Relaxed crystal structures

SrIn2N2 (R-3m), relaxed in r2SCAN:
{"group": "R-3m", "cell": {"a": 3.511, "c": 24.736}, "sites": [["Sr", "3a", 0, 0, 0], ["In", "6c", 0, 0, 0.4434], ["N", "6c", 0, 0, 0.2654]]}

CaIn2N2 (R-3m), relaxed in r2SCAN:
{"group": "R-3m", "cell": {"a": 3.432, "c": 23.954}, "sites": [["Ca", "3a", 0, 0, 0], ["In", "6c", 0, 0, 0.4415], ["N", "6c", 0, 0, 0.27]]}

CaGa3N3 (R3m), relaxed in r2SCAN:
{"group": "R3m", "cell": {"a": 3.199, "c": 30.14}, "sites": [["Ca", "3a", 0, 0, 0], ["Ga", "3a", 0, 0, 0.7494], ["Ga", "3a", 0, 0, 0.17], ["Ga", "3a", 0, 0, 0.2515], ["N", "3a", 0, 0, 0.3892], ["N", "3a", 0, 0, 0.8123], ["N", "3a", 0, 0, 0.6162]]}

CaGa2N2 (P63/mmc), relaxed in r2SCAN:
{"group": "P6_3/mmc", "cell": {"a": 3.205, "c": 14.822}, "sites": [["Ca", "2a", 0, 0, 0], ["Ga", "4f", "1/3", "2/3", 0.6675], ["N", "4f", "1/3", "2/3", 0.1075]]}

YbGa2N2 (P63/mmc), relaxed in r2SCAN:
{"group": "P6_3/mmc", "cell": {"a": 3.222, "c": 14.756}, "sites": [["Yb", "2a", 0, 0, 0], ["Ga", "4f", "1/3", "2/3", 0.6671], ["N", "4f", "1/3", "2/3", 0.1072]]}

MgGa2N2 (P3m1), relaxed in r2SCAN:
{"group": "P3m1", "cell": {"a": 3.156, "c": 7.391}, "sites": [["Mg", "1b", "1/3", "2/3", 0.3844], ["Ga", "1a", 0, 0, 0.0222], ["Ga", "1a", 0, 0, 0.6837], ["N", "1b", "1/3", "2/3", 0.1142], ["N", "1c", "2/3", "1/3", 0.5358]]}

CaGa2N2 (Pnnm), relaxed in r2SCAN:
{"group": "Pnnm", "cell": {"a": 5.234, "b": 8.148, "c": 3.165}, "sites": [["Ca", "2c", 0, 0.5, 0], ["Ga", "4g", 0.0166, 0.157, 0], ["N", "4g", 0.3817, 0.2225, 0]]}

CaGa2N2 (P-6m2), relaxed in r2SCAN:
{"group": "P-6m2", "cell": {"a": 3.184, "c": 7.49}, "sites": [["Ca", "1a", 0, 0, 0], ["Ga", "2i", "2/3", "1/3", 0.3365], ["N", "2h", "1/3", "2/3", 0.2172]]}
